Relaxed structures: amorphous Ge29Ga15S56

A learned potential made each cell by melting and quenching, and set its density. DFT then relaxed only the atoms.

A cell of the glass (Ga12Ge23S45), relaxed in r2SCAN-D3:
80
Lattice="12.4742 0 0 0 12.4742 0 0 0 12.4742" pbc="T T T"
S 3.332 1.568 0.234
S 7.173 1.868 0.288
Ga 5.212 3.023 0.404
S 0.322 12.276 0.834
S 10.729 2.615 1.334
Ga 9.485 6.931 1.252
S 7.95 5.201 1.404
S 11.615 6.063 1.643
S 9.467 11.382 1.742
Ga 8.584 2.961 1.859
Ge 2.253 4.507 1.93
S 2.841 10.385 1.864
Ga 3.576 0.052 2.021
Ge 11.008 0.5 1.982
Ge 0.596 8.034 2.034
S 4.651 4.007 2.33
S 5.831 12.073 2.327
Ge 5.912 6.138 2.405
Ge 5.05 9.692 2.409
S 2.459 6.72 2.839
S 8.442 8.253 2.856
Ga 9.445 10.211 3.704
S 7.827 2.369 3.84
S 2.728 0.781 3.965
S 11.406 0.524 4.186
Ge 0.745 2.276 4.244
Ge 2.3 10.844 4.44
Ge 8.812 6.508 4.629
Ga 6.006 11.88 4.612
S 6.542 5.69 4.697
S 4.641 10.035 4.814
S 12.146 5.329 5
S 11.203 9.426 4.954
Ga 1.688 6.276 5.063
S 8.186 11.379 5.223
Ge 9.208 1.267 5.305
S 3.447 4.967 5.809
S 1.671 8.292 6.021
S 5.46 1.05 6.067
Ge 5.006 6.684 6.241
S 8.203 7.957 6.445
S 1.052 2.446 6.563
Ge 10.202 8.904 6.862
S 9.503 4.409 7.044
Ge 11.888 4.974 7.253
S 2.487 11.425 7.301
S 11.189 0.031 7.46
Ge 3.283 8.396 7.598
Ge 4.558 12.276 7.63
Ga 0.915 0.55 7.711
S 5.743 5.406 8.078
S 11.208 7.317 8.104
S 5.88 10.553 8.095
Ge 3.457 4.501 8.238
Ge 8.968 6.303 8.378
Ge 10.193 10.837 8.518
S 7.798 1.584 8.896
Ge 10.064 2.837 8.93
S 2.271 6.551 8.882
S 4.54 1.317 9.312
Ge 8.508 12.104 9.922
S 1.044 1.199 10.021
Ge 6.576 6.277 10.244
S 11.738 10.301 10.16
Ga 5.333 10.225 10.265
S 9.218 4.357 10.575
Ge 3.092 0.456 10.709
Ga 7.481 2.969 10.769
S 5.426 4.117 10.887
S 3.205 10.774 10.926
Ga 2.884 6.978 11.052
S 4.959 7.947 11.147
Ga 11.966 12.371 11.203
S 9.904 0.746 11.282
S 7.128 11.066 11.357
S 9.577 7.832 11.647
Ge 12.364 5.977 11.786
S 2.254 4.989 12.054
S 1.081 8.105 12.068
Ge 11.059 9.396 12.341

A cell of the glass (Ga12Ge23S44), relaxed in r2SCAN-D3:
79
Lattice="12.4197 0 0 0 12.4197 0 0 0 12.4197" pbc="T T T"
Ga 10.105 11.91 0.052
S 1.943 1.479 0.162
S 5.649 11.707 0.329
S 11.817 8.27 0.384
S 8.894 10.101 0.545
Ge 0.379 5.553 0.91
Ga 12.327 2.058 1.097
S 5.909 2.729 1.116
Ge 7.206 4.743 1.237
Ge 2.798 3.13 1.704
S 10.865 0.562 2.019
S 2.136 6.934 2.047
S 1.343 10.508 2.091
S 5.485 6.143 2.31
S 0.637 3.529 2.628
S 3.51 0.874 2.846
S 10.285 6.543 3.135
Ga 5.6 1.794 3.164
Ga 12.053 11.47 3.244
Ge 1.126 8.449 3.36
S 9.141 3.069 3.492
Ge 3.568 5.344 3.455
S 4.737 9.918 3.466
S 7.165 0.206 3.618
S 10.286 10.132 3.889
Ge 6.393 7.385 4.109
Ga 9.565 5.012 4.624
Ge 11.257 7.971 4.629
S 5.075 3.25 4.751
Ge 3.19 8.964 4.772
Ga 2.765 0.771 4.948
Ge 8.951 1.252 4.857
Ga 5.945 11.162 4.908
S 0.712 12.056 5.158
S 4.198 7.003 5.405
S 7.657 5.818 5.616
Ge 12.117 1.923 5.846
S 2.032 2.617 6.005
Ge 9.783 11.153 6.028
Ge 1.624 5.835 6.105
Ga 6.622 3.909 6.192
S 7.522 10.054 6.173
S 4.437 12.218 6.32
S 10.945 4.755 6.477
S 7.999 2.147 6.796
Ge 3.223 10.302 6.916
S 0.862 7.745 7.2
Ge 10.97 7.068 7.647
Ga 9.908 3.092 7.819
S 5.285 4.55 7.928
S 11.487 1.548 8.048
Ge 3.227 2.946 8.171
S 1.809 4.848 8.151
S 1.687 11.097 8.235
Ga 6.792 9.455 8.374
S 4.461 9.26 8.507
S 7.634 7.368 8.729
S 8.811 4.135 9.529
Ge 1.561 6.883 9.527
Ga 6.498 3.754 9.675
S 7.635 11.066 9.654
S 11.677 6.33 9.807
S 5.61 1.777 10.037
Ge 3.393 11.098 9.963
Ge 1.473 3.018 10.752
Ge 7.267 7.057 10.889
Ge 10.437 8.281 10.888
S 12.005 11.634 11.254
S 8.818 1.087 11.449
S 6.031 5.234 11.418
S 2.5 9.394 11.379
S 11.55 3.157 11.693
Ge 7.083 10.394 11.705
Ge 9.267 3.428 11.8
S 5.868 8.545 11.753
Ga 6.549 1.145 11.945
S 2.192 4.917 11.851
S 9.091 6.746 12.059
Ge 0.641 10.007 12.314

A cell of the glass (Ga12Ge23S45), relaxed in r2SCAN-D3:
80
Lattice="12.4742 0 0 0 12.4742 0 0 0 12.4742" pbc="T T T"
Ge 4.582 11.157 0.247
Ga 12.318 0.478 0.479
S 1.637 5.547 0.941
Ga 4.047 4.664 1.034
S 11.113 7.735 1.032
S 2.034 9.207 1.201
Ge 8.898 11.977 1.475
Ge 0.469 3.673 1.614
S 5.355 6.386 1.647
Ge 9.576 5.729 1.717
S 8.449 9.822 1.68
S 1.73 0.288 1.781
Ga 0.696 7.533 1.837
S 4.165 2.763 2.179
S 10.849 0.296 2.278
S 7.19 0.4 2.691
Ga 10.015 8.679 2.838
Ge 2.112 2.281 2.869
S 11.2 4.22 2.878
S 7.442 4.152 3.456
Ge 0.281 11.506 3.507
Ge 5.729 5.574 3.712
S 9.224 6.814 3.756
Ge 6.329 10.642 3.794
S 0.64 7.229 4.181
S 4.161 11.371 4.317
Ga 7.339 2.065 4.352
S 3.715 5.174 4.542
S 10.588 10.011 4.585
Ge 11.475 5.483 5.028
S 6.139 7.419 4.991
Ge 3.613 7.454 5.103
S 12.429 0.684 5.193
Ge 2.023 1.915 5.397
S 5.446 2.045 5.483
Ge 12.152 8.821 5.575
S 9.129 1.912 5.841
S 0.893 3.937 5.96
Ge 5.054 12.44 6.038
S 6.981 11.194 6.16
S 1.251 10.096 6.576
Ga 8.68 0.024 7.083
Ge 6.333 6.46 7.308
S 8.649 6.608 7.312
S 11.651 7.514 7.26
Ge 12.458 12.205 7.47
Ga 2.34 4.676 7.583
S 2.953 6.931 7.556
S 4.278 3.647 7.804
S 10.363 11.235 7.752
Ge 8.29 3.104 7.879
S 3.864 12.229 7.86
Ga 1.179 8.292 8.117
S 5.888 8.684 8.326
Ge 11.429 4.687 8.466
S 7.312 1.089 8.724
Ga 3.754 1.769 8.908
S 10.477 2.493 8.98
S 1.102 4.28 9.494
Ga 8.731 6.708 9.518
Ge 7.416 10.128 9.597
Ge 5.048 7.723 10.279
S 0.64 8.311 10.315
S 9.204 8.745 10.444
S 10.534 5.582 10.56
S 6.838 6.184 10.712
Ge 2.442 5.838 10.8
S 3.191 10.943 10.855
Ga 10.004 3.4 11.032
Ga 7.45 1.211 11.066
Ge 3.191 1.837 11.331
S 4.098 4.122 11.311
S 12.088 11.293 11.492
S 6.176 9.466 11.623
Ge 1.394 9.956 11.64
S 8.905 12.103 11.738
S 5.334 0.793 11.854
S 8.037 3.167 11.958
S 12.108 2.672 12.193
Ge 7.889 7.837 12.269

A cell of the glass (Ga12Ge23S44), relaxed in r2SCAN-D3:
79
Lattice="12.4197 0 0 0 12.4197 0 0 0 12.4197" pbc="T T T"
Ge 1.297 3.703 0.247
S 4.846 1.408 0.528
Ge 8.699 3.576 0.497
S 2.832 5.314 0.589
S 5.617 9.843 0.9
S 1.7 1.779 1.25
S 6.877 4.666 1.743
Ge 11.893 4.68 1.73
Ge 7.631 8.546 1.719
Ge 3.166 8.953 1.837
Ga 5.821 2.674 2.086
S 10.22 3.268 2.212
Ge 11.057 7.008 2.207
S 2.878 11.197 2.186
Ge 10.678 9.931 2.351
S 0.717 8.041 2.691
S 8.392 10.481 2.846
S 11.52 11.892 2.97
S 7.098 1.075 3.114
Ga 2.064 2.645 3.258
S 0.8 4.533 3.609
Ga 1.207 11.406 3.579
S 4.261 3.129 3.745
S 6.567 7.632 3.686
Ge 6.705 5.287 4.092
Ge 4.399 8.484 4.087
Ge 4.984 0.835 4.503
S 1.295 1.093 4.748
Ge 8.322 2.12 4.832
Ga 1.309 7.451 4.776
S 9.076 5.792 5.044
S 3.401 6.802 5.274
Ge 8.306 10.282 5.315
Ge 11.142 4.368 5.421
S 10.622 9.356 5.356
S 1.502 9.898 5.41
S 5.1 10.09 5.509
S 9.231 0.102 5.71
S 6.335 1.815 6.258
S 12.336 6.35 6.301
Ge 12 10.885 6.601
Ga 2.01 1.511 6.878
S 3.094 3.54 6.916
Ge 3.408 9.924 7.038
Ge 8.535 5.726 7.242
Ga 10.943 7.996 7.175
S 6.286 5.446 7.419
S 3.501 12.356 7.451
Ga 5.337 3.305 7.656
S 12.373 1.713 7.801
Ge 8.544 0.674 7.996
S 9.878 4.138 8.022
S 9.004 7.627 8.239
S 6.839 11.41 8.212
Ge 4.779 7.379 8.349
S 0.129 9.182 8.33
Ge 1.644 4.535 8.545
S 9.832 11.161 8.807
Ga 5.18 0.312 8.996
S 3.479 5.648 9.475
S 5.542 2.398 9.659
Ge 0.193 1.558 10.001
Ga 11.647 10.486 10.008
Ga 10.652 4.592 10.171
Ge 8.03 10.365 10.168
S 5.972 7.763 10.284
S 1.946 2.886 10.529
S 12.345 6.271 10.472
S 4.396 11.504 10.817
S 0.712 11.991 10.782
S 10.84 2.475 10.967
Ga 2.319 6.563 11.228
S 2.385 8.785 11.232
Ga 4.597 9.207 11.202
S 9.268 5.71 11.625
S 10.588 9.39 11.707
S 8.016 12.288 11.697
Ge 11.03 7.219 12.138
Ge 5.976 12.042 12.368

A cell of the glass (Ga12Ge23S45), relaxed in r2SCAN-D3:
80
Lattice="12.4742 0 0 0 12.4742 0 0 0 12.4742" pbc="T T T"
S 3.636 5.888 0.112
S 0.342 4.09 0.165
Ga 2.446 7.768 0.637
Ge 8.347 5.627 0.753
S 7.146 7.496 0.793
Ge 5.059 10.329 0.967
S 3.796 12.203 1.071
S 6.76 4.092 1.295
S 11.297 9.866 1.342
Ge 2.106 4.546 1.645
Ga 5.212 6.654 1.619
S 10.281 5.744 1.703
Ge 7.445 10.8 1.652
S 0.899 6.716 1.998
S 3.961 8.707 2.145
S 7.219 0.348 2.507
Ge 1.95 11.132 2.499
Ge 9.618 9.964 2.719
S 1.132 0.794 3.331
S 5.008 5.574 3.585
S 10.616 2.545 3.687
Ga 9.921 6.22 3.848
Ge 1.173 7.057 4.227
S 3.706 11.293 4.194
S 4.09 2.43 4.448
S 9.421 8.388 4.376
S 10.127 11.424 4.418
Ga 11.642 0.796 4.547
Ge 6.972 8.287 4.585
Ga 7.98 12.319 4.559
S 8.191 4.98 4.713
S 11.951 5.699 4.801
S 0.829 9.159 4.784
Ge 3.44 6.26 4.996
Ge 2.715 0.745 5.05
Ga 9.26 2.972 5.375
S 6.871 10.486 5.61
Ga 2.832 9.743 5.738
Ge 3.25 3.924 5.908
S 7.726 1.469 6.046
S 1.169 3.316 6.102
S 4.176 7.951 6.207
Ge 7.405 6.44 6.486
S 12.18 0.19 6.744
S 10.316 3.502 7.348
Ge 12.305 4.998 7.257
Ge 2.033 0.521 7.499
S 9.476 6.527 7.484
Ga 7.815 10.487 7.65
S 4.609 3.19 7.701
S 2.866 10.832 7.69
Ge 6.891 4.281 7.994
S 10.046 10.146 7.96
Ga 11.322 1.705 8.283
S 0.383 8.202 8.513
Ga 9.328 8.183 8.939
S 7.037 8.65 8.91
S 6.612 11.979 8.877
S 2.42 5.732 9.061
Ge 7.863 1.482 9.221
S 0.498 2.952 9.243
Ge 2.564 8.43 9.219
Ge 3.842 4.227 9.58
Ge 11.468 11.236 9.684
S 10.09 0.732 9.901
S 5.876 5.088 10.145
Ge 12.473 6.998 10.486
Ga 6.736 10.298 10.486
S 10.096 7.822 11.019
S 3.392 2.654 11.219
S 8.926 4.691 11.249
Ge 3.117 12.447 11.183
S 6.726 1.533 11.313
Ge 1.096 2.542 11.311
S 4.805 9.626 11.365
S 1.385 8.848 11.491
Ge 7.017 3.633 11.613
Ga 10.476 10.027 11.646
S 0.924 0.422 11.926
S 8.285 11.022 12.001

A cell of the glass (Ga12Ge23S44), relaxed in r2SCAN-D3:
79
Lattice="12.4197 0 0 0 12.4197 0 0 0 12.4197" pbc="T T T"
Ga 10.468 4.589 0.193
Ge 0.094 1.022 0.351
S 5.995 11.467 0.431
S 5.396 6.084 0.546
S 9.5 1.104 0.777
Ga 0.032 7.017 0.917
S 2.68 10.469 0.889
Ga 7.718 2.438 1.22
Ge 3.353 6.238 1.419
S 8.531 4.505 1.658
S 2.877 4.03 1.77
Ge 4.223 11.944 2.023
S 11.7 5.289 2.196
Ga 6.993 6.2 2.161
S 8.391 8.088 2.175
S 12.195 8.832 2.281
S 0.643 1.694 2.719
Ga 2.013 9.203 2.658
S 6.999 1.251 3.024
Ga 0.912 3.937 3.019
S 2.952 7.25 3.301
S 5.238 9.988 3.252
Ge 7.556 10.021 3.476
Ge 8.963 12.362 3.817
Ge 5.263 2.345 4.057
Ge 11.338 1.199 4.243
S 6.107 6.248 4.22
Ge 11.139 7.844 4.317
S 2.202 10.737 4.388
S 10.297 3.226 4.52
S 10.83 10.22 4.849
S 1.235 4.522 5.167
Ge 6.322 4.343 5.32
S 7.581 9.022 5.52
Ge 4.443 10.373 5.519
S 4.819 0.88 5.681
S 0.62 7.965 5.94
Ga 0.513 10.242 5.854
S 8.493 0.163 6.025
Ge 11.648 4.119 6.036
Ge 0.361 1.202 6.377
S 4.131 7.848 6.432
Ga 9.091 10.475 6.417
S 4.431 4.498 6.671
S 10.491 5.787 6.951
Ga 4.821 2.337 7.434
S 0.565 11.735 7.515
S 11.915 2.703 7.759
Ge 6.11 7.891 7.798
Ge 11.965 7.229 7.969
S 6.866 2.523 8.399
Ge 3.015 7.582 8.375
S 1.721 5.78 8.498
S 9.513 9.667 8.51
S 5.71 10.291 8.509
S 2.969 1.958 8.679
S 2.131 9.45 9.097
Ge 3.81 4.698 9.199
S 4.703 7.008 9.684
Ga 7.686 10.147 9.775
S 11.263 0.37 9.986
S 7.775 0.062 10.069
Ge 6.938 4.019 10.107
Ge 3.943 10.349 10.098
Ga 3.467 0.375 10.178
Ge 11.347 10.423 10.207
S 9.297 3.451 10.564
Ge 9.518 1.228 10.992
S 7.294 8.414 11.106
Ge 5.787 0.586 11.158
S 12.313 3.252 11.806
Ge 2.294 3.592 11.811
S 10.704 6.783 11.77
S 6.033 2.623 12.12
S 2.56 1.234 12.18
S 1.997 6.928 12.206
S 10.184 10.4 12.194
Ge 4.779 9.332 12.329
Ga 9.132 8.465 12.404
